Relaxed point defects in Ga3O3N (Ima2)

Each is one defect in a periodic cell, named by the atoms that it adds and removes. Nearby atoms may have rearranged, and its site needn't be the most stable one. Unless it was free, the lattice is the bulk crystal's, which may come from another functional.

Ga in place of one O atom (Ga37N12O35, charge -3), loosely relaxed in r2SCAN:
84
Lattice="0 8.252 -5.9083 8.8398 4.126 -2.9541 -2.9466 -4.126 -8.8624" pbc="T T T"
Ga 5.925 8.287 -14.897
O 6.033 6.345 -14.665
O 2.835 6.317 -14.634
Ga 4.44 5.238 -14.424
Ga 1.442 6.166 -13.299
O 4.433 8.368 -13.345
N -1.458 4.028 -13.209
N 1.491 4.253 -13.136
N 4.404 4.036 -12.991
Ga -0.004 4.124 -11.955
Ga 5.925 4.066 -11.889
O 5.943 6.137 -11.889
Ga 7.376 9.266 -11.889
Ga 1.461 0.923 -11.784
O -0.014 2.135 -11.792
O 2.984 2.059 -11.762
O 5.816 2.054 -11.769
Ga 2.91 4.089 -11.835
O 0.072 6.186 -11.801
O 2.888 6.173 -11.766
Ga 4.437 7.297 -11.743
O -1.415 4.09 -10.507
N 7.37 8.079 -10.512
Ga -1.418 2.036 -10.385
Ga 4.395 1.989 -10.381
O 4.344 3.936 -10.354
O 1.474 4.245 -10.39
Ga 1.486 6.255 -10.35
N 1.476 -0.129 -10.233
N -1.483 0.112 -10.224
N 4.414 0.085 -10.186
N 4.4 8.371 -10.22
Ga 5.952 8.218 -9.16
O 5.903 5.989 -9.13
Ga 0.003 -0.044 -9.013
Ga 2.925 0.006 -8.955
O 5.779 10.46 -8.951
Ga -1.47 -3.183 -8.85
O -0.032 2 -8.938
O 0.081 6.245 -8.883
O 2.874 6.22 -8.855
Ga 2.95 8.287 -8.924
O 0.032 -2.011 -8.817
O 2.989 2.01 -8.817
O 5.82 2.036 -8.842
Ga 1.466 3.162 -8.803
Ga 4.364 5.021 -8.813
Ga 7.368 11.46 -8.821
Ga 7.334 6.018 -7.614
O 1.47 -0.107 -7.48
O -1.491 0.008 -7.525
Ga -1.479 2.037 -7.512
O 1.46 8.153 -7.498
Ga 4.407 2.105 -7.391
Ga 1.489 6.182 -7.407
Ga 7.373 8.225 -7.405
Ga 4.497 10.316 -7.424
N 1.494 4.243 -7.281
N 7.356 4.172 -7.253
O 4.131 8.419 -7.332
N 4.398 4.023 -7.243
O -0.044 1.881 -6.17
Ga -0.051 4.09 -6.208
Ga 2.94 4.154 -5.971
Ga 5.872 4.152 -5.982
O 0.126 6.347 -6.002
Ga -1.482 -0.962 -5.872
Ga 1.499 0.913 -5.879
O 3.012 2.087 -5.899
O 5.819 2.105 -5.925
O 2.865 6.18 -5.915
Ga 4.404 7.322 -5.825
O 5.793 6.074 -5.681
O 4.433 4.018 -4.531
O 7.361 4.246 -4.528
Ga 1.421 6.211 -4.485
Ga 7.353 6.279 -4.53
Ga 4.405 2.053 -4.445
O 1.768 4.298 -4.393
N 1.49 -0.08 -4.303
Ga 0.014 0.041 -3.042
O 3.033 2.052 -2.955
Ga 1.484 3.183 -2.899
O 0.081 1.953 -2.731

Ga in place of one O atom (Ga37N12O35, charge +2, atomic moments summing to 0.8 μB), loosely relaxed in r2SCAN:
84
Lattice="0 8.252 -5.9083 8.8398 4.126 -2.9541 -2.9466 -4.126 -8.8624" pbc="T T T"
Ga 3.559 6.516 -15.208
O 6.097 6.177 -14.755
Ga 5.919 8.267 -14.824
Ga 4.808 4.72 -14.711
O 4.417 8.354 -13.371
Ga 1.423 6.197 -13.305
N -1.493 4.023 -13.157
N 1.499 4.276 -13.214
N 4.447 3.914 -13.11
Ga 0.009 4.134 -11.952
Ga 2.947 4.139 -11.942
Ga 5.881 4.111 -11.867
Ga 1.459 0.954 -11.808
O 3.019 2.045 -11.766
O -0.025 2.117 -11.821
O 0.062 6.179 -11.847
O 2.886 6.175 -11.847
O 5.958 6.152 -11.818
Ga 4.435 7.302 -11.751
Ga 7.372 9.212 -11.755
O 5.788 1.999 -11.746
O 1.456 4.253 -10.462
Ga -1.427 2.032 -10.359
Ga 4.416 2.032 -10.35
O -1.466 4.047 -10.421
O 4.406 4.025 -10.42
Ga 1.473 6.229 -10.38
Ga 7.337 6.249 -10.374
N 1.363 -0.089 -10.236
N -1.534 0.088 -10.232
N 7.356 8.167 -10.211
N 4.425 8.36 -10.205
N 4.313 -0.049 -10.11
Ga -0.122 -0.015 -8.954
Ga 2.945 8.204 -8.995
Ga 5.889 8.25 -8.958
O 0.01 -2.031 -8.858
Ga 2.618 0.397 -8.904
O -0.074 2.045 -8.868
O 5.786 2.015 -8.873
O 2.993 2.185 -8.872
O 0.076 6.211 -8.861
O 2.879 6.203 -8.865
O 5.948 6.212 -8.862
Ga 7.399 11.411 -8.856
Ga -1.502 -3.222 -8.804
Ga 1.392 3.279 -8.826
Ga 4.415 5.074 -8.804
O 5.836 10.285 -8.729
O 1.395 -0.04 -7.458
O -1.507 0.09 -7.472
Ga 7.373 6.072 -7.456
O 7.478 8.007 -7.513
O 1.488 8.145 -7.477
O 4.435 8.389 -7.453
Ga 4.457 2.107 -7.372
Ga 1.48 6.162 -7.405
N 4.42 4.021 -7.262
N 1.47 4.249 -7.258
N 7.359 4.181 -7.261
Ga 0.007 4.101 -6.035
Ga 2.946 4.125 -6.026
Ga 5.881 4.133 -6.019
Ga -1.491 -0.97 -5.859
O -0.074 2.056 -5.948
O 3.016 2.084 -5.917
O 5.831 2.088 -5.887
O 5.972 6.146 -5.89
O 0.076 6.162 -5.889
O 2.901 6.166 -5.9
Ga 4.448 7.298 -5.863
Ga 1.461 0.983 -5.813
Ga 4.417 2.012 -4.479
O 4.44 3.992 -4.51
O 1.497 4.212 -4.519
O 7.37 4.19 -4.517
Ga 1.515 6.227 -4.463
Ga 7.365 6.145 -4.425
N 1.474 -0.112 -4.317
Ga 0.006 -0.021 -3.076
O 2.97 2.019 -2.997
O -0.069 2.007 -2.938
Ga 1.462 3.154 -2.912
Ga 4.181 2.108 -1.552

Ga in place of one O atom (Ga37N12O35, charge -2, atomic moments summing to 0.8 μB), loosely relaxed in r2SCAN:
84
Lattice="0 8.252 -5.9083 8.8398 4.126 -2.9541 -2.9466 -4.126 -8.8624" pbc="T T T"
Ga 5.922 8.29 -14.889
O 6.036 6.359 -14.653
O 2.818 6.337 -14.632
Ga 4.43 5.294 -14.427
Ga 1.436 6.173 -13.296
O 4.426 8.366 -13.349
N -1.458 4.038 -13.194
N 1.484 4.253 -13.145
N 4.408 4.053 -13.024
Ga -0.001 4.128 -11.942
Ga 2.917 4.107 -11.86
Ga 5.917 4.08 -11.897
O 5.946 6.152 -11.871
Ga 1.466 0.935 -11.784
O -0.02 2.133 -11.792
O 2.995 2.069 -11.798
O 5.816 2.062 -11.799
O 0.071 6.179 -11.8
O 2.879 6.177 -11.771
Ga 7.375 9.237 -11.825
Ga 4.426 7.3 -11.747
O -1.413 4.087 -10.465
Ga -1.422 2.043 -10.379
Ga 4.399 1.993 -10.392
O 4.35 3.943 -10.374
O 1.481 4.239 -10.402
N 7.366 8.082 -10.401
Ga 1.478 6.244 -10.342
N 1.469 -0.113 -10.237
N -1.484 0.113 -10.225
N 4.415 0.092 -10.194
N 4.384 8.361 -10.221
O 5.889 5.99 -9.104
Ga 5.871 8.129 -9.108
Ga -0.002 -0.036 -9.01
Ga 2.92 0.017 -8.964
O -0.044 2.013 -8.924
O 0.072 6.236 -8.867
Ga 2.929 8.287 -8.931
O 5.797 10.401 -8.913
Ga -1.473 -3.181 -8.84
O 0.035 -2.014 -8.83
O 2.996 2.015 -8.832
O 5.819 2.033 -8.845
Ga 1.472 3.16 -8.814
Ga 4.348 5.005 -8.815
O 2.863 6.208 -8.847
Ga 7.373 11.45 -8.82
Ga 7.321 6.01 -7.633
O 1.461 -0.098 -7.482
O -1.496 0.016 -7.524
Ga -1.479 2.039 -7.507
O 1.441 8.165 -7.492
Ga 4.409 2.098 -7.389
Ga 1.471 6.173 -7.399
Ga 7.393 8.286 -7.399
O 4.161 8.409 -7.374
N 1.514 4.23 -7.287
N 7.357 4.177 -7.262
N 4.406 4.014 -7.243
Ga 0.028 4.01 -6.168
O -0.04 1.878 -6.139
Ga 5.884 4.145 -5.99
Ga 2.959 4.15 -5.973
O 0.121 6.304 -5.973
Ga -1.482 -0.97 -5.872
Ga 1.512 0.904 -5.876
O 3.023 2.078 -5.89
O 5.828 2.098 -5.914
O 2.878 6.182 -5.918
O 5.864 6.114 -5.798
Ga 4.412 7.331 -5.838
O 4.465 4.024 -4.527
O 7.363 4.247 -4.532
Ga 1.443 6.221 -4.474
Ga 7.354 6.278 -4.522
Ga 4.432 2.042 -4.439
O 1.764 4.294 -4.419
N 1.481 -0.091 -4.301
Ga 0.005 0.035 -3.048
O 3.023 2.051 -2.961
Ga 1.485 3.191 -2.908
O 0.013 1.996 -2.845
Ga 4.465 2.078 -1.512

Ga in place of one N atom (Ga37N11O36, charge +2), loosely relaxed in r2SCAN:
84
Lattice="0 8.252 -5.9083 8.8398 4.126 -2.9541 -2.9466 -4.126 -8.8624" pbc="T T T"
Ga 5.886 8.274 -14.917
O 2.88 6.217 -14.797
O 5.955 6.223 -14.771
Ga 4.418 5.1 -14.658
O 4.403 8.372 -13.372
Ga -1.484 2.102 -13.295
Ga 4.429 2.121 -13.302
Ga 1.479 6.152 -13.345
N -1.496 4.01 -13.231
N 1.48 4.239 -13.163
N 4.433 4.044 -13.136
Ga 7.362 9.512 -12.205
Ga -0.007 4.137 -11.972
Ga 2.946 4.131 -11.914
Ga 5.908 4.135 -11.906
Ga 1.473 0.972 -11.761
O -0.07 2.105 -11.806
O 3.011 2.103 -11.813
O 5.832 2.103 -11.806
O 0.071 6.175 -11.833
O 2.913 6.189 -11.837
Ga 4.448 7.334 -11.761
O 6.026 6.248 -11.748
O -1.475 4.059 -10.56
Ga 1.477 -2.009 -10.351
Ga -1.469 2.058 -10.358
Ga 4.409 2.063 -10.368
O 4.425 4.04 -10.431
O 1.491 4.249 -10.418
Ga 1.531 6.26 -10.415
Ga 7.371 6.176 -10.293
N 1.479 -0.094 -10.228
N -1.463 0.138 -10.191
N 4.4 0.155 -10.194
N 4.529 8.339 -10.159
Ga 7.366 9.01 -10.049
Ga 0.008 0.01 -8.964
Ga 2.938 0.02 -8.962
O 0.193 6.305 -8.983
Ga 2.939 8.264 -8.966
O 0.068 -2.027 -8.87
O 2.97 2.07 -8.86
O 5.823 2.061 -8.86
O 5.954 10.254 -8.948
Ga -1.472 -3.16 -8.832
O -0.124 2.116 -8.794
Ga 1.439 3.218 -8.805
Ga 4.364 5.046 -8.831
O 5.973 6.111 -8.812
O 2.893 6.232 -8.844
Ga 5.728 7.993 -8.667
O 1.475 -0.099 -7.496
O -1.471 0.097 -7.469
Ga 4.36 2.144 -7.451
O 1.475 8.152 -7.48
Ga 1.446 6.15 -7.43
O 7.367 8.069 -7.36
O 4.376 8.336 -7.397
N 4.36 4.071 -7.281
Ga 7.372 6.068 -7.33
N 1.365 4.218 -7.2
N 7.369 4.17 -7.229
O 5.695 2.186 -6.022
Ga 2.956 4.141 -6.005
Ga 5.846 4.157 -6.024
O -0.079 6.124 -5.992
Ga -1.469 -0.937 -5.876
Ga 1.534 0.913 -5.887
O -0.072 1.984 -5.86
O 3 2.106 -5.89
O 2.827 6.144 -5.889
O 5.94 6.162 -5.884
Ga 4.379 7.26 -5.783
Ga 0.159 3.87 -5.717
Ga 4.443 2.024 -4.478
O 4.418 4.032 -4.507
O 7.371 4.264 -4.528
O 1.508 4.214 -4.438
N 1.537 -0.068 -4.338
Ga 0.053 0.026 -3.078
O -0.033 2.036 -2.929
O 3.064 2.024 -2.937
Ga 7.359 3.323 -2.891
Ga 1.516 3.151 -2.815

Ga in place of one N atom (Ga37N11O36, charge +4), relaxed in r2SCAN:
84
Lattice="0 8.252 -5.9083 8.8398 4.126 -2.9541 -2.9466 -4.126 -8.8624" pbc="T T T"
Ga 5.853 8.214 -14.896
O 2.888 6.212 -14.787
Ga 4.422 5.094 -14.715
O 5.961 6.222 -14.743
Ga 1.521 6.148 -13.357
O 4.402 8.36 -13.384
Ga -1.459 2.102 -13.282
Ga 4.415 2.095 -13.313
N 4.407 4.018 -13.197
N 1.469 4.25 -13.158
N -1.475 4.016 -13.124
Ga 7.359 10.171 -13.092
Ga 5.88 4.121 -11.982
Ga 0.029 4.09 -11.922
Ga 2.951 4.127 -11.935
O -0.066 2.1 -11.776
O 2.992 2.095 -11.841
O 5.822 2.093 -11.798
O 2.89 6.172 -11.816
O 5.988 6.207 -11.79
Ga 4.434 7.313 -11.766
Ga 1.469 0.946 -11.749
O -0.08 6.157 -11.648
Ga 7.382 8.803 -11.038
Ga -1.47 2.027 -10.359
Ga 4.358 2.025 -10.416
O 4.453 4.001 -10.411
O 1.489 4.24 -10.418
Ga 1.573 6.197 -10.355
Ga 7.363 6.217 -10.372
Ga 1.452 -2.027 -10.343
O -1.47 4.1 -10.272
N 1.479 -0.11 -10.217
N -1.475 0.106 -10.232
N 4.413 0.129 -10.222
N 4.49 8.31 -10.169
Ga 0.005 -0.005 -9.014
Ga 2.942 -0.003 -8.981
O 3.002 2.047 -8.867
O 6.012 6.193 -8.862
Ga 2.944 8.222 -8.932
Ga -1.484 -3.179 -8.764
O 0.055 -2.035 -8.824
O -0.098 2.083 -8.829
Ga 1.462 3.186 -8.807
Ga 4.411 5.025 -8.79
O -0.088 6.079 -8.768
O 2.876 6.174 -8.807
Ga 5.79 8.189 -8.755
O 5.86 10.217 -8.837
Ga 7.363 11.417 -8.791
O 5.967 2.027 -8.698
O -1.48 0.167 -7.593
O 7.369 8.126 -7.542
O 1.435 -0.13 -7.443
Ga 4.319 2.069 -7.407
Ga 7.367 6.073 -7.383
O 1.45 8.101 -7.428
O 4.392 8.322 -7.414
N 7.364 4.054 -7.252
Ga 1.478 6.123 -7.348
N 4.425 3.977 -7.225
N 1.399 4.193 -7.213
Ga -1.476 -0.76 -6.085
Ga 2.948 4.096 -5.982
O 3.016 2.046 -5.859
O -0.121 2.066 -5.906
Ga 5.854 4.136 -5.933
O 0.031 6.093 -5.87
O 2.877 6.118 -5.86
O 5.968 6.136 -5.935
Ga 1.481 0.897 -5.829
O 5.97 1.952 -5.824
Ga 0.104 4.061 -5.798
Ga 4.403 7.27 -5.8
O 4.438 3.974 -4.49
O 1.502 4.198 -4.464
O 7.362 4.22 -4.522
Ga 4.422 1.99 -4.404
N 1.463 -0.152 -4.259
Ga 0.033 0.004 -2.969
O -0.084 2.002 -2.976
O 3.016 1.985 -2.921
Ga 1.488 3.131 -2.86

Ga in place of one N atom (Ga37N11O36, charge -2), loosely relaxed in r2SCAN:
84
Lattice="0 8.252 -5.9083 8.8398 4.126 -2.9541 -2.9466 -4.126 -8.8624" pbc="T T T"
Ga 5.891 8.235 -14.933
O 5.938 6.153 -14.829
O 2.885 6.209 -14.733
Ga 4.419 5.086 -14.593
O 4.395 8.359 -13.366
Ga -1.461 2.127 -13.316
Ga 4.403 2.059 -13.287
Ga 1.514 6.139 -13.317
N -1.466 4.056 -13.241
N 1.491 4.2 -13.171
N 4.4 3.963 -13.125
Ga 7.362 9.709 -12.522
Ga -0.007 4.119 -11.966
O -0.056 2.033 -11.889
Ga 2.938 4.115 -11.887
Ga 5.884 4.081 -11.894
O 5.861 6.058 -11.946
O 0.237 6.174 -11.887
O 2.991 2.073 -11.774
O 5.809 2.07 -11.802
O 2.929 6.159 -11.807
Ga 4.467 7.293 -11.777
Ga 1.458 0.931 -11.747
O -1.481 3.813 -10.689
Ga 7.366 8.331 -10.726
Ga 1.47 -2.014 -10.354
Ga -1.475 1.96 -10.374
Ga 4.376 1.999 -10.365
O 4.396 4.032 -10.418
O 1.487 4.24 -10.412
Ga 1.537 6.269 -10.382
N 1.481 -0.121 -10.212
N -1.472 0.046 -10.192
N 4.393 0.063 -10.222
N 4.561 8.347 -10.212
Ga 0.017 -0.021 -8.954
Ga 2.944 0.005 -8.956
O 0.026 1.943 -8.988
Ga 3.007 8.243 -8.981
O 0.098 -2.041 -8.868
O 5.653 2.032 -8.929
O 2.924 6.248 -8.856
O 0.29 6.395 -8.858
Ga -1.465 -3.142 -8.839
O 2.958 2.035 -8.847
Ga 1.425 3.17 -8.818
Ga 4.411 5.088 -8.822
Ga 5.934 8.257 -8.781
O 5.795 10.315 -8.814
Ga 7.361 11.407 -8.817
O 5.915 6.228 -8.74
O 1.491 -0.084 -7.482
O 1.553 8.221 -7.48
O -1.479 -0.009 -7.385
Ga 4.353 2.137 -7.427
Ga 1.473 6.178 -7.406
Ga 7.361 6.167 -7.352
O 4.437 8.355 -7.439
Ga -1.467 1.92 -7.329
N 4.325 4.076 -7.29
N 1.331 4.229 -7.257
O 7.352 8.117 -7.283
N 7.365 4.313 -7.205
Ga 2.884 4.111 -6.017
Ga 5.822 4.17 -6.032
Ga 1.479 0.963 -5.876
O 2.97 2.115 -5.898
O 5.598 2.253 -5.904
O 0.101 6.205 -5.875
O 2.853 6.153 -5.926
O -0.027 2.102 -5.786
Ga -0.043 4.136 -5.823
O 5.914 6.149 -5.838
Ga 4.397 7.274 -5.828
Ga -1.477 -1.162 -5.605
O 4.352 4.068 -4.501
O 1.46 4.215 -4.496
O 7.359 4.221 -4.486
Ga 4.42 2.044 -4.45
N 1.566 -0.049 -4.342
Ga 0.07 0.058 -3.085
O 3.04 2.028 -2.96
O -0.038 2.038 -2.883
Ga 1.492 3.149 -2.878

Ga in place of one N atom (Ga37N11O36, charge +3, atomic moments summing to 0.8 μB), loosely relaxed in r2SCAN:
84
Lattice="0 8.252 -5.9083 8.8398 4.126 -2.9541 -2.9466 -4.126 -8.8624" pbc="T T T"
Ga 5.887 8.266 -14.909
O 2.875 6.209 -14.8
O 5.965 6.219 -14.773
Ga 4.421 5.108 -14.681
O 4.403 8.359 -13.359
Ga -1.452 2.106 -13.273
Ga 4.42 2.122 -13.31
Ga 1.484 6.146 -13.332
N -1.494 4.007 -13.224
N 4.427 4.044 -13.162
N 1.481 4.236 -13.156
Ga 7.36 9.472 -12.209
Ga -0.003 4.133 -11.967
Ga 2.949 4.131 -11.913
Ga 5.897 4.11 -11.925
Ga 1.479 0.971 -11.759
O -0.072 2.099 -11.798
O 3.017 2.101 -11.815
O 5.821 2.094 -11.816
O 0.068 6.157 -11.819
O 2.908 6.181 -11.823
O 6.029 6.244 -11.746
Ga 4.444 7.328 -11.75
O -1.474 4.038 -10.54
Ga 4.404 2.071 -10.351
O 4.433 4.041 -10.441
O 1.487 4.239 -10.408
Ga 1.522 6.244 -10.408
Ga 1.456 -2.012 -10.325
Ga -1.468 2.034 -10.347
N 1.485 -0.097 -10.23
N -1.463 0.124 -10.185
N 4.397 0.173 -10.167
N 4.505 8.351 -10.159
Ga 7.371 9.194 -9.948
Ga 0.013 -0.007 -8.971
O 0.151 6.276 -8.958
Ga 2.915 8.274 -8.979
O 5.976 10.3 -8.971
O 0.072 -2.039 -8.87
Ga 2.932 0.022 -8.948
O 5.997 6.142 -8.87
Ga -1.479 -3.162 -8.826
O 5.831 2.044 -8.84
O -0.129 2.114 -8.788
O 2.972 2.069 -8.843
Ga 1.441 3.212 -8.795
Ga 4.364 5.044 -8.839
O 2.886 6.231 -8.843
Ga 5.688 8 -8.683
O 1.464 -0.104 -7.498
O -1.468 0.054 -7.473
O 7.372 8.09 -7.451
O 1.477 8.153 -7.493
Ga -1.473 1.968 -7.371
Ga 4.372 2.128 -7.445
Ga 1.475 6.156 -7.416
O 4.384 8.337 -7.387
N 4.386 4.059 -7.288
Ga 7.37 6.078 -7.347
N 1.379 4.231 -7.199
N 7.368 4.181 -7.245
O 5.734 2.154 -5.997
Ga 2.976 4.148 -6.019
Ga 5.857 4.157 -6.027
O -0.096 6.173 -6.014
Ga -1.468 -0.962 -5.867
Ga 1.531 0.91 -5.893
O -0.098 2.011 -5.917
O 3.004 2.106 -5.885
O 2.837 6.144 -5.881
O 5.948 6.17 -5.914
Ga 4.391 7.26 -5.772
Ga 0.207 3.869 -5.72
Ga 4.421 2.031 -4.46
O 4.415 4.034 -4.521
O 7.365 4.278 -4.539
O 1.507 4.218 -4.422
N 1.508 -0.079 -4.343
Ga 0.038 0.026 -3.076
O -0.041 2.044 -2.956
O 3.061 2.025 -2.927
Ga 7.358 3.394 -2.878
Ga 1.509 3.144 -2.807

Ga in place of one N atom (Ga37N11O36, charge +1, atomic moments summing to 0.8 μB), loosely relaxed in r2SCAN:
84
Lattice="0 8.252 -5.9083 8.8398 4.126 -2.9541 -2.9466 -4.126 -8.8624" pbc="T T T"
Ga 5.895 8.266 -14.941
O 2.88 6.233 -14.754
O 5.962 6.227 -14.763
Ga 4.419 5.121 -14.622
O 4.403 8.381 -13.37
Ga -1.462 2.141 -13.31
Ga 4.408 2.085 -13.284
Ga 1.481 6.171 -13.323
N -1.469 4.049 -13.236
N 1.484 4.25 -13.164
N 4.405 4.013 -13.141
Ga 7.356 9.58 -12.258
Ga -0.006 4.147 -11.974
Ga 2.941 4.132 -11.899
Ga 5.883 4.122 -11.935
Ga 1.469 0.968 -11.756
O -0.071 2.105 -11.82
O 3.003 2.104 -11.798
O 5.824 2.103 -11.805
O 0.074 6.185 -11.808
O 2.907 6.185 -11.819
O 5.961 6.163 -11.821
Ga 4.45 7.326 -11.766
O -1.478 4.068 -10.62
Ga 7.437 8.381 -10.473
Ga 1.472 -1.984 -10.351
Ga 4.41 2.045 -10.365
Ga -1.472 2.051 -10.353
O 4.43 4.04 -10.413
O 1.488 4.258 -10.412
Ga 1.537 6.27 -10.392
N 1.484 -0.077 -10.215
N -1.474 0.116 -10.201
N 4.407 0.127 -10.218
N 4.555 8.352 -10.183
Ga 0.016 0.012 -8.988
Ga 2.952 0.018 -8.962
O 0.169 6.346 -8.959
Ga 2.978 8.26 -8.963
O 0.075 -2.018 -8.865
O -0.066 2.034 -8.876
O 2.985 2.065 -8.858
Ga -1.473 -3.151 -8.841
O 5.824 2.057 -8.845
Ga 1.438 3.194 -8.815
Ga 4.374 5.085 -8.812
O 2.875 6.24 -8.835
O 5.943 6.183 -8.767
O 5.826 10.295 -8.816
Ga 7.364 11.442 -8.804
Ga 5.838 8.201 -8.693
O 1.466 -0.083 -7.474
O -1.473 0.053 -7.465
O 1.487 8.167 -7.483
Ga 4.36 2.146 -7.44
Ga 1.421 6.164 -7.404
O 4.401 8.349 -7.41
Ga -1.476 1.935 -7.31
N 4.338 4.073 -7.277
Ga 7.356 6.1 -7.345
O 7.369 8.117 -7.328
N 1.308 4.226 -7.229
N 7.36 4.182 -7.233
O 5.714 2.212 -5.996
Ga 2.914 4.135 -6.008
Ga 5.831 4.173 -6.021
Ga -1.472 -0.949 -5.863
Ga 1.524 0.952 -5.863
O 3.013 2.121 -5.884
O 2.852 6.148 -5.901
O 0.057 6.159 -5.863
O 5.943 6.158 -5.875
O -0.045 2.046 -5.796
Ga 4.392 7.28 -5.8
Ga 0.073 4.045 -5.681
O 4.407 4.042 -4.507
O 7.363 4.227 -4.509
Ga 4.46 2.037 -4.447
O 1.509 4.219 -4.444
N 1.554 -0.059 -4.327
Ga 0.061 0.052 -3.08
O -0.059 2.034 -2.916
O 3.043 2.028 -2.936
Ga 1.5 3.146 -2.832

Ga in place of one N atom (Ga37N11O36, charge -1, atomic moments summing to 0.8 μB), loosely relaxed in r2SCAN:
84
Lattice="0 8.252 -5.9083 8.8398 4.126 -2.9541 -2.9466 -4.126 -8.8624" pbc="T T T"
Ga 5.9 8.237 -14.94
O 5.95 6.182 -14.813
O 2.882 6.218 -14.737
Ga 4.418 5.099 -14.601
O 4.393 8.365 -13.372
Ga -1.454 2.129 -13.328
Ga 4.398 2.06 -13.287
Ga 1.488 6.153 -13.32
N -1.463 4.047 -13.248
N 1.483 4.221 -13.17
N 4.388 3.971 -13.135
Ga 7.36 9.641 -12.384
Ga -0.011 4.12 -11.974
O 5.865 6.07 -11.954
O -0.063 2.056 -11.877
Ga 2.933 4.113 -11.889
Ga 5.875 4.093 -11.933
O 0.139 6.173 -11.85
Ga 1.464 0.942 -11.755
O 2.996 2.079 -11.781
O 5.817 2.079 -11.804
O 2.902 6.164 -11.815
Ga 4.456 7.297 -11.779
O -1.477 3.921 -10.67
Ga 7.368 8.32 -10.606
Ga 1.47 -2.004 -10.354
Ga -1.476 1.997 -10.378
Ga 4.403 2.02 -10.359
O 4.414 4.027 -10.411
O 1.489 4.242 -10.419
Ga 1.534 6.264 -10.386
N 1.489 -0.109 -10.22
N -1.477 0.063 -10.213
N 4.405 0.093 -10.219
N 4.562 8.339 -10.204
Ga 0.018 -0.01 -8.993
Ga 2.95 0.005 -8.96
O 0.015 1.952 -8.998
Ga 3 8.243 -8.98
O 0.086 -2.035 -8.872
O 2.984 2.043 -8.854
O 5.759 2.038 -8.887
O 2.902 6.24 -8.852
O 0.243 6.367 -8.907
Ga -1.468 -3.157 -8.848
Ga 1.429 3.168 -8.822
Ga 4.393 5.086 -8.81
O 5.796 10.323 -8.807
Ga 7.364 11.415 -8.811
O 5.912 6.204 -8.722
Ga 5.906 8.237 -8.725
O 1.472 -0.091 -7.477
O 1.526 8.191 -7.49
O -1.479 0.014 -7.429
Ga -1.474 1.926 -7.355
Ga 4.359 2.132 -7.43
Ga 7.362 6.125 -7.359
Ga 1.444 6.16 -7.41
O 4.428 8.351 -7.428
N 4.328 4.063 -7.285
N 1.326 4.217 -7.252
O 7.362 8.109 -7.275
N 7.364 4.237 -7.222
Ga 2.889 4.11 -6.021
Ga 5.821 4.165 -6.031
Ga 1.496 0.959 -5.868
O 2.991 2.11 -5.892
O 5.641 2.233 -5.946
O 2.86 6.144 -5.922
O 5.926 6.138 -5.855
O 0.099 6.204 -5.87
Ga -1.474 -1.033 -5.77
O -0.025 2.074 -5.768
Ga -0.013 4.108 -5.765
Ga 4.401 7.27 -5.818
O 4.376 4.053 -4.507
O 1.471 4.21 -4.488
O 7.361 4.217 -4.497
Ga 4.447 2.033 -4.449
N 1.564 -0.061 -4.339
Ga 0.07 0.045 -3.085
O 3.039 2.02 -2.953
O -0.053 2.018 -2.898
Ga 1.49 3.135 -2.875
